Relaxed structures from a DFT study of interstitial F at the threading edge (a-type) dislocation in GaN (P63mc)

They can include metastable forms and reference structures, such as a clean host or a free molecule. Learned potentials proposed many of the starting structures, and made any amorphous part.

The defect in the dipole's cell (FGa340N340, charge +1), relaxed in r2SCAN:
681
Lattice="27.1054 0 -0.0001 1.511 27.6512 -0.0001 0 0 10.3674" pbc="T T T"
Ga 19.52 1.547 0
Ga 16.189 1.609 0
Ga 22.86 1.6 0
Ga 12.816 1.775 -0.001
Ga 26.252 1.761 -0.001
Ga 2.56 1.947 -0.001
Ga 7.866 4.76 -0.001
Ga 17.972 9.797 0
Ga 21.073 9.762 0
Ga 24.166 9.841 0
Ga 19.517 12.53 0.002
Ga 22.58 12.552 0.002
Ga 16.486 12.674 0
Ga 25.597 12.748 -0.001
Ga 18.027 15.386 0
Ga 24.041 15.434 0
Ga 12.072 15.862 0
Ga 2.902 15.973 0
Ga 9.044 16.014 0
Ga 5.971 16.055 -0.001
Ga 13.671 18.61 0.002
Ga 1.297 18.689 0.002
Ga 10.609 18.75 0.002
Ga 4.39 18.799 0.001
Ga 7.506 18.818 0.001
Ga 18.605 21.123 0.016
Ga 23.46 21.154 0.017
Ga 15.426 21.325 0.007
Ga 26.648 21.375 0.007
Ga 2.715 21.506 0.002
Ga 12.277 21.464 0.002
Ga 5.908 21.568 0.001
Ga 9.1 21.552 0.001
Ga 21.033 23.663 0.029
Ga 17.491 23.914 0.008
Ga 24.583 23.937 0.009
Ga 14.109 24.106 0.004
Ga 27.984 24.133 0.004
Ga 10.791 24.245 0.001
Ga 4.214 24.262 0.001
Ga 7.506 24.3 0
Ga 19.343 26.482 0.003
Ga 22.722 26.485 0.003
Ga 15.929 26.672 0.003
Ga 26.153 26.678 0.004
Ga 2.456 26.862 0.002
Ga 12.541 26.856 0.002
Ga 5.84 27.01 -0.001
Ga 9.171 27.008 -0.001
F 21.026 20.716 1.73
N 2.092 7.362 1.95
N 5.212 7.8 1.948
N 6.78 7.811 1.949
N 17.976 9.809 1.945
N 21.077 9.772 1.944
N 24.17 9.853 1.943
N 14.906 9.951 1.946
N 11.878 10.146 1.943
N 27.21 10.052 1.941
N 3.034 10.378 1.921
N 8.943 10.421 1.921
N 5.988 10.653 1.897
N 19.525 12.549 1.936
N 22.573 12.571 1.936
N 16.502 12.698 1.941
N 25.581 12.771 1.939
N 13.509 12.916 1.943
N 1.434 13.069 1.935
N 10.533 13.137 1.936
N 4.437 13.296 1.927
N 7.526 13.316 1.927
N 21.036 15.273 1.918
N 18.045 15.415 1.935
N 24.022 15.461 1.935
N 15.082 15.684 1.944
N 26.973 15.784 1.941
N 12.085 15.881 1.942
N 2.887 15.992 1.938
N 9.057 16.033 1.939
N 5.97 16.071 1.938
N 19.59 18.074 1.925
N 22.467 18.097 1.925
N 16.687 18.441 1.939
N 25.367 18.501 1.938
N 13.673 18.626 1.947
N 1.295 18.702 1.945
N 4.389 18.806 1.945
N 7.509 18.826 1.945
N 10.616 18.762 1.946
N 19.521 1.525 1.965
N 16.192 1.584 1.966
N 22.857 1.571 1.966
N 12.816 1.749 1.964
N 26.253 1.73 1.964
N 2.563 1.92 1.966
N 9.42 1.934 1.966
N 5.995 2.098 1.973
N 17.882 4.273 1.959
N 21.163 4.259 1.959
N 24.471 4.333 1.959
N 14.587 4.369 1.96
N 0.73 4.497 1.961
N 11.243 4.538 1.962
N 4.169 4.714 1.97
N 7.818 4.733 1.971
N 19.523 7.003 1.952
N 22.732 7.026 1.952
N 16.323 7.07 1.953
N 25.954 7.142 1.952
N 13.121 7.211 1.954
N 9.893 7.416 1.951
N 18.479 21.155 1.97
N 23.576 21.182 1.971
N 15.411 21.327 1.961
N 26.66 21.371 1.961
N 2.715 21.499 1.954
N 9.103 21.548 1.953
N 12.278 21.462 1.955
N 5.909 21.562 1.953
N 21.032 23.635 1.998
N 17.491 23.889 1.973
N 24.581 23.907 1.973
N 14.113 24.081 1.964
N 27.98 24.101 1.964
N 4.211 24.239 1.961
N 10.796 24.226 1.961
N 7.507 24.283 1.96
N 19.348 26.454 1.975
N 22.717 26.454 1.975
N 15.933 26.64 1.968
N 26.149 26.641 1.968
N 2.452 26.828 1.964
N 12.546 26.827 1.965
N 5.835 26.981 1.966
N 9.177 26.981 1.966
Ga 17.849 0.671 2.592
Ga 21.193 0.67 2.592
Ga 14.468 0.832 2.593
Ga 24.589 0.83 2.594
Ga 0.894 1.013 2.594
Ga 11.079 1.016 2.594
Ga 4.311 1.184 2.591
Ga 7.678 1.185 2.591
Ga 16.216 3.436 2.591
Ga 19.52 3.376 2.592
Ga 22.83 3.42 2.591
Ga 12.88 3.592 2.591
Ga 26.187 3.569 2.591
Ga 2.485 3.759 2.595
Ga 9.497 3.777 2.595
Ga 5.996 3.977 2.596
Ga 17.907 6.117 2.591
Ga 21.134 6.101 2.591
Ga 14.685 6.214 2.59
Ga 24.374 6.173 2.59
Ga 0.53 6.333 2.589
Ga 11.448 6.379 2.589
Ga 3.82 6.536 2.59
Ga 8.174 6.558 2.591
Ga 19.518 8.839 2.593
Ga 16.399 8.909 2.594
Ga 22.65 8.86 2.593
Ga 25.759 8.975 2.594
Ga 13.321 9.054 2.594
Ga 1.702 9.186 2.594
Ga 10.29 9.247 2.594
Ga 4.611 9.556 2.586
Ga 7.378 9.573 2.586
Ga 17.974 11.636 2.593
Ga 21.057 11.594 2.593
Ga 24.135 11.679 2.593
Ga 14.939 11.791 2.593
Ga 27.156 11.891 2.591
Ga 11.943 11.995 2.59
Ga 3.009 12.197 2.589
Ga 8.972 12.24 2.589
Ga 5.988 12.407 2.589
Ga 19.507 14.355 2.591
Ga 22.579 14.377 2.591
Ga 16.486 14.525 2.592
Ga 25.593 14.595 2.591
Ga 13.517 14.762 2.59
Ga 1.443 14.897 2.59
Ga 10.525 14.967 2.59
Ga 4.449 15.097 2.592
Ga 7.507 15.119 2.592
Ga 21.036 17.039 2.591
Ga 18.025 17.219 2.581
Ga 24.043 17.264 2.58
Ga 15.112 17.529 2.588
Ga 26.953 17.618 2.589
Ga 12.102 17.716 2.591
Ga 2.872 17.812 2.593
Ga 5.956 17.89 2.592
Ga 9.047 17.855 2.592
Ga 19.618 19.817 2.578
Ga 22.443 19.839 2.581
Ga 16.861 20.276 2.599
Ga 25.203 20.33 2.6
Ga 1.176 20.526 2.598
Ga 13.798 20.459 2.597
Ga 4.331 20.633 2.593
Ga 10.667 20.592 2.592
Ga 7.503 20.654 2.592
Ga 19.132 22.922 2.591
Ga 22.934 22.945 2.592
Ga 15.73 23.142 2.591
Ga 26.351 23.182 2.591
Ga 2.583 23.327 2.591
Ga 12.412 23.293 2.59
Ga 5.871 23.395 2.59
Ga 9.137 23.382 2.59
Ga 21.031 25.543 2.592
Ga 17.59 25.726 2.595
Ga 24.482 25.741 2.596
Ga 14.192 25.913 2.594
Ga 27.9 25.931 2.595
Ga 4.176 26.078 2.592
Ga 7.506 26.125 2.591
Ga 10.829 26.067 2.592
N 20.241 19.859 4.444
N 21.819 19.872 4.447
N 17.912 6.122 4.544
N 21.127 6.109 4.544
N 14.71 6.214 4.543
N 24.348 6.179 4.542
N 0.448 6.325 4.538
N 11.534 6.366 4.539
N 3.561 6.495 4.518
N 8.438 6.515 4.519
N 19.515 8.838 4.537
N 16.402 8.902 4.537
N 22.643 8.858 4.536
N 13.34 9.04 4.535
N 25.742 8.967 4.533
N 1.662 9.168 4.529
N 10.333 9.225 4.53
N 4.539 9.542 4.498
N 7.453 9.558 4.498
N 17.966 11.626 4.532
N 21.056 11.589 4.532
N 24.141 11.67 4.531
N 14.936 11.78 4.534
N 27.159 11.881 4.531
N 11.942 11.978 4.534
N 3.004 12.194 4.52
N 8.978 12.235 4.521
N 5.989 12.373 4.508
N 19.499 14.343 4.523
N 22.588 14.365 4.522
N 16.489 14.524 4.531
N 25.593 14.596 4.53
N 13.515 14.746 4.535
N 1.445 14.89 4.529
N 10.521 14.958 4.531
N 4.454 15.083 4.526
N 7.5 15.104 4.526
N 21.039 17.002 4.501
N 18.075 17.244 4.514
N 23.996 17.291 4.514
N 15.143 17.519 4.538
N 26.925 17.614 4.536
N 12.114 17.708 4.539
N 2.861 17.807 4.536
N 9.046 17.848 4.536
N 5.95 17.885 4.535
N 4.304 20.636 4.547
N 10.692 20.591 4.547
N 7.502 20.656 4.545
N 17.846 0.691 4.561
N 21.196 0.693 4.56
N 14.47 0.851 4.557
N 24.587 0.855 4.557
N 0.89 1.038 4.557
N 11.083 1.036 4.558
N 4.315 1.214 4.561
N 7.674 1.214 4.561
N 19.519 3.39 4.553
N 22.828 3.439 4.552
N 16.218 3.45 4.552
N 12.889 3.605 4.552
N 26.177 3.587 4.552
N 2.471 3.773 4.559
N 9.512 3.787 4.559
N 5.996 4.035 4.572
N 17.112 20.248 4.555
N 24.956 20.304 4.555
N 13.884 20.452 4.553
N 28.199 20.523 4.552
N 19.202 22.937 4.564
N 22.866 22.96 4.564
N 15.77 23.137 4.559
N 26.311 23.18 4.559
N 2.566 23.338 4.554
N 12.429 23.3 4.554
N 5.866 23.407 4.551
N 9.141 23.392 4.551
N 21.032 25.572 4.573
N 17.6 25.739 4.565
N 24.472 25.757 4.564
N 14.201 25.927 4.559
N 27.891 25.949 4.558
N 4.175 26.101 4.557
N 7.506 26.143 4.555
N 10.829 26.086 4.557
Ga 4.885 7.718 5.083
Ga 7.111 7.733 5.084
Ga 19.52 1.55 5.184
Ga 16.188 1.611 5.184
Ga 22.86 1.602 5.184
Ga 12.817 1.773 5.183
Ga 26.251 1.759 5.184
Ga 2.559 1.944 5.183
Ga 9.424 1.955 5.183
Ga 5.996 2.132 5.18
Ga 17.881 4.288 5.181
Ga 21.162 4.276 5.181
Ga 14.592 4.384 5.179
Ga 24.465 4.352 5.179
Ga 0.712 4.512 5.176
Ga 11.262 4.548 5.176
Ga 4.123 4.741 5.182
Ga 7.866 4.759 5.183
Ga 19.521 7.007 5.181
Ga 22.719 7.029 5.18
Ga 16.333 7.07 5.18
Ga 25.911 7.143 5.178
Ga 13.166 7.208 5.177
Ga 1.946 7.353 5.177
Ga 10.043 7.403 5.177
Ga 17.972 9.799 5.184
Ga 21.073 9.763 5.184
Ga 24.166 9.843 5.184
Ga 14.909 9.939 5.183
Ga 27.196 10.042 5.182
Ga 11.895 10.13 5.182
Ga 3.013 10.376 5.176
Ga 8.968 10.417 5.176
Ga 5.99 10.576 5.164
Ga 19.516 12.53 5.185
Ga 22.581 12.552 5.185
Ga 16.492 12.685 5.183
Ga 25.591 12.758 5.183
Ga 13.498 12.895 5.182
Ga 1.446 13.057 5.181
Ga 10.525 13.124 5.181
Ga 4.453 13.266 5.18
Ga 7.514 13.287 5.18
Ga 21.038 15.234 5.19
Ga 18.047 15.409 5.18
Ga 24.023 15.456 5.18
Ga 15.072 15.662 5.184
Ga 26.986 15.767 5.184
Ga 12.076 15.863 5.185
Ga 2.899 15.974 5.184
Ga 9.045 16.015 5.184
Ga 5.97 16.056 5.183
Ga 19.643 18.076 5.156
Ga 22.418 18.098 5.159
Ga 16.719 18.414 5.196
Ga 25.34 18.477 5.197
Ga 13.689 18.606 5.189
Ga 1.281 18.685 5.189
Ga 10.617 18.749 5.187
Ga 4.383 18.798 5.186
Ga 7.506 18.818 5.185
Ga 18.823 21.13 5.173
Ga 23.24 21.157 5.174
Ga 15.542 21.302 5.181
Ga 26.534 21.351 5.182
Ga 2.675 21.5 5.186
Ga 9.111 21.55 5.185
Ga 12.318 21.458 5.185
Ga 5.899 21.566 5.184
Ga 21.032 23.704 5.198
Ga 17.511 23.903 5.194
Ga 24.562 23.924 5.195
Ga 14.126 24.09 5.187
Ga 27.967 24.115 5.187
Ga 10.799 24.239 5.184
Ga 4.207 24.256 5.184
Ga 7.506 24.296 5.184
Ga 19.344 26.491 5.188
Ga 22.721 26.494 5.188
Ga 15.933 26.667 5.188
Ga 26.148 26.672 5.188
Ga 12.546 26.85 5.185
Ga 2.451 26.855 5.186
Ga 5.838 27.006 5.183
Ga 9.173 27.004 5.183
N 19.521 1.523 7.149
N 16.193 1.582 7.15
N 22.856 1.569 7.15
N 12.818 1.747 7.148
N 26.251 1.727 7.148
N 2.562 1.918 7.149
N 9.42 1.933 7.15
N 17.882 4.272 7.143
N 21.163 4.258 7.142
N 24.471 4.332 7.143
N 14.588 4.369 7.144
N 0.73 4.497 7.145
N 11.243 4.537 7.146
N 19.523 7.003 7.136
N 22.732 7.025 7.136
N 16.323 7.07 7.136
N 25.954 7.142 7.136
N 13.122 7.212 7.137
N 2.092 7.363 7.133
N 9.893 7.416 7.134
N 5.211 7.8 7.131
N 6.78 7.811 7.132
N 17.976 9.809 7.128
N 21.077 9.772 7.127
N 24.17 9.854 7.127
N 14.907 9.953 7.129
N 11.879 10.147 7.127
N 27.209 10.054 7.124
N 3.033 10.379 7.105
N 8.943 10.421 7.105
N 5.987 10.654 7.081
N 19.525 12.55 7.12
N 22.573 12.572 7.119
N 16.504 12.702 7.123
N 25.578 12.775 7.121
N 13.51 12.918 7.127
N 1.433 13.071 7.119
N 10.534 13.138 7.12
N 4.436 13.297 7.111
N 7.526 13.317 7.111
N 21.036 15.271 7.109
N 18.053 15.424 7.112
N 24.013 15.472 7.112
N 15.087 15.688 7.128
N 26.968 15.788 7.125
N 12.088 15.883 7.126
N 2.884 15.994 7.122
N 9.058 16.034 7.122
N 5.969 16.072 7.122
N 19.609 18.088 7.061
N 22.444 18.115 7.064
N 16.708 18.442 7.135
N 25.346 18.502 7.135
N 13.685 18.626 7.13
N 1.283 18.701 7.129
N 4.384 18.806 7.129
N 7.51 18.825 7.129
N 10.621 18.762 7.129
N 18.681 21.133 7.093
N 23.381 21.159 7.093
N 15.474 21.317 7.124
N 26.599 21.361 7.124
N 2.695 21.496 7.134
N 9.108 21.547 7.135
N 12.299 21.459 7.134
N 5.904 21.561 7.135
N 14.121 24.072 7.146
N 27.972 24.093 7.146
N 4.208 24.236 7.144
N 10.8 24.223 7.144
N 7.507 24.281 7.144
N 2.45 26.824 7.147
N 12.548 26.824 7.148
N 5.834 26.98 7.149
N 9.178 26.979 7.149
N 5.995 2.097 7.156
N 4.168 4.713 7.153
N 7.818 4.732 7.154
N 21.032 23.621 7.181
N 17.51 23.867 7.16
N 24.563 23.885 7.16
N 19.35 26.449 7.159
N 22.715 26.45 7.159
N 15.938 26.633 7.151
N 26.144 26.634 7.151
Ga 17.849 0.668 7.778
Ga 21.193 0.667 7.778
Ga 14.47 0.828 7.777
Ga 24.588 0.826 7.777
Ga 0.893 1.011 7.777
Ga 11.08 1.014 7.777
Ga 4.311 1.183 7.774
Ga 7.679 1.184 7.774
Ga 16.217 3.434 7.775
Ga 19.52 3.374 7.775
Ga 22.83 3.419 7.775
Ga 12.88 3.59 7.775
Ga 26.186 3.567 7.775
Ga 2.485 3.758 7.779
Ga 9.497 3.776 7.779
Ga 5.996 3.976 7.779
Ga 17.907 6.116 7.775
Ga 21.134 6.101 7.775
Ga 14.685 6.213 7.774
Ga 24.374 6.173 7.774
Ga 0.53 6.333 7.772
Ga 11.448 6.379 7.772
Ga 3.819 6.536 7.773
Ga 8.175 6.558 7.774
Ga 19.518 8.839 7.777
Ga 16.399 8.909 7.777
Ga 22.65 8.86 7.777
Ga 25.759 8.976 7.777
Ga 13.322 9.055 7.777
Ga 1.702 9.187 7.777
Ga 10.29 9.248 7.777
Ga 4.611 9.556 7.77
Ga 7.378 9.573 7.769
Ga 17.974 11.636 7.777
Ga 21.057 11.594 7.777
Ga 24.135 11.679 7.777
Ga 14.941 11.793 7.776
Ga 27.154 11.893 7.774
Ga 11.944 11.997 7.774
Ga 3.008 12.199 7.773
Ga 8.972 12.241 7.773
Ga 5.988 12.408 7.772
Ga 19.505 14.354 7.779
Ga 22.58 14.375 7.779
Ga 16.492 14.529 7.775
Ga 25.587 14.601 7.774
Ga 13.52 14.764 7.775
Ga 1.44 14.899 7.775
Ga 10.527 14.968 7.774
Ga 4.447 15.099 7.776
Ga 7.507 15.12 7.775
Ga 21.035 17.04 7.778
Ga 18.044 17.221 7.786
Ga 24.022 17.267 7.787
Ga 15.12 17.53 7.782
Ga 26.944 17.62 7.783
Ga 12.108 17.719 7.776
Ga 2.866 17.815 7.778
Ga 5.954 17.891 7.775
Ga 9.049 17.856 7.775
Ga 16.917 20.275 7.793
Ga 25.146 20.331 7.793
Ga 1.149 20.526 7.773
Ga 13.826 20.459 7.772
Ga 4.322 20.633 7.773
Ga 10.676 20.592 7.772
Ga 7.504 20.654 7.773
Ga 19.159 22.918 7.807
Ga 22.908 22.939 7.806
Ga 15.738 23.138 7.78
Ga 26.343 23.177 7.78
Ga 2.58 23.324 7.775
Ga 12.416 23.291 7.774
Ga 5.871 23.394 7.774
Ga 9.138 23.381 7.773
Ga 21.031 25.54 7.784
Ga 17.594 25.716 7.778
Ga 24.479 25.731 7.779
Ga 14.194 25.909 7.776
Ga 27.898 25.926 7.777
Ga 4.176 26.076 7.775
Ga 7.506 26.123 7.774
Ga 10.83 26.065 7.774
Ga 19.632 19.756 7.908
Ga 22.43 19.784 7.911
N 17.847 0.686 9.745
N 21.195 0.687 9.745
N 14.468 0.856 9.74
N 24.588 0.859 9.74
N 0.892 1.044 9.74
N 11.081 1.041 9.741
N 4.316 1.217 9.744
N 7.674 1.216 9.745
N 16.218 3.449 9.736
N 19.519 3.389 9.736
N 22.827 3.438 9.736
N 12.888 3.606 9.736
N 26.178 3.589 9.735
N 2.472 3.775 9.742
N 9.511 3.788 9.743
N 17.912 6.121 9.728
N 21.127 6.108 9.728
N 14.71 6.213 9.726
N 24.348 6.178 9.726
N 0.448 6.325 9.722
N 11.533 6.366 9.723
N 3.562 6.495 9.702
N 8.438 6.516 9.702
N 19.515 8.836 9.721
N 16.402 8.9 9.72
N 22.643 8.857 9.72
N 13.339 9.037 9.718
N 25.742 8.965 9.717
N 1.664 9.166 9.712
N 10.332 9.224 9.714
N 4.539 9.541 9.681
N 7.453 9.558 9.682
N 17.966 11.624 9.716
N 21.056 11.587 9.715
N 24.141 11.667 9.715
N 14.931 11.771 9.717
N 27.164 11.873 9.714
N 11.94 11.976 9.717
N 3.005 12.192 9.704
N 8.978 12.234 9.704
N 5.989 12.372 9.692
N 19.498 14.342 9.709
N 22.589 14.363 9.708
N 16.473 14.502 9.712
N 25.608 14.575 9.711
N 13.508 14.742 9.719
N 1.451 14.887 9.713
N 10.518 14.955 9.715
N 4.456 15.081 9.709
N 7.499 15.102 9.709
N 21.038 17.028 9.688
N 18.03 17.19 9.708
N 24.038 17.239 9.71
N 15.116 17.513 9.723
N 26.949 17.608 9.721
N 12.101 17.705 9.722
N 2.873 17.804 9.719
N 9.042 17.845 9.719
N 5.954 17.883 9.718
N 19.639 19.777 9.685
N 22.426 19.807 9.688
N 16.889 20.286 9.734
N 25.177 20.345 9.733
N 1.168 20.528 9.725
N 13.807 20.457 9.726
N 4.327 20.635 9.726
N 10.667 20.591 9.726
N 7.501 20.655 9.726
N 15.736 23.155 9.746
N 26.345 23.2 9.746
N 2.579 23.345 9.738
N 12.415 23.306 9.738
N 5.87 23.41 9.735
N 9.137 23.395 9.735
N 17.591 25.748 9.744
N 24.481 25.767 9.744
N 14.192 25.939 9.74
N 27.899 25.962 9.74
N 4.179 26.106 9.74
N 7.506 26.146 9.738
N 10.825 26.091 9.74
N 5.996 4.037 9.755
N 19.153 22.927 9.772
N 22.917 22.953 9.772
N 21.032 25.548 9.759
Ga 4.885 7.717 10.266
Ga 7.111 7.733 10.268
Ga 5.99 10.576 10.348
Ga 9.423 1.958 10.366
Ga 5.996 2.134 10.363
Ga 17.882 4.287 10.364
Ga 21.161 4.275 10.365
Ga 14.592 4.383 10.362
Ga 24.465 4.351 10.363
Ga 0.712 4.512 10.36
Ga 11.262 4.549 10.359
Ga 4.124 4.742 10.366
Ga 19.521 7.006 10.364
Ga 22.719 7.029 10.364
Ga 16.333 7.069 10.363
Ga 25.911 7.142 10.361
Ga 13.166 7.207 10.361
Ga 1.947 7.352 10.361
Ga 10.042 7.403 10.361
Ga 14.907 9.935 10.366
Ga 27.198 10.038 10.366
Ga 11.894 10.129 10.365
Ga 3.014 10.375 10.36
Ga 8.968 10.416 10.36
Ga 13.497 12.892 10.365
Ga 1.447 13.055 10.364
Ga 10.524 13.123 10.364
Ga 4.454 13.265 10.363
Ga 7.514 13.286 10.363
Ga 21.038 15.25 10.363
Ga 15.067 15.659 10.365
Ga 26.99 15.764 10.365
Ga 19.597 18.067 10.365
Ga 22.459 18.095 10.365
Ga 16.697 18.427 10.355
Ga 25.359 18.492 10.355
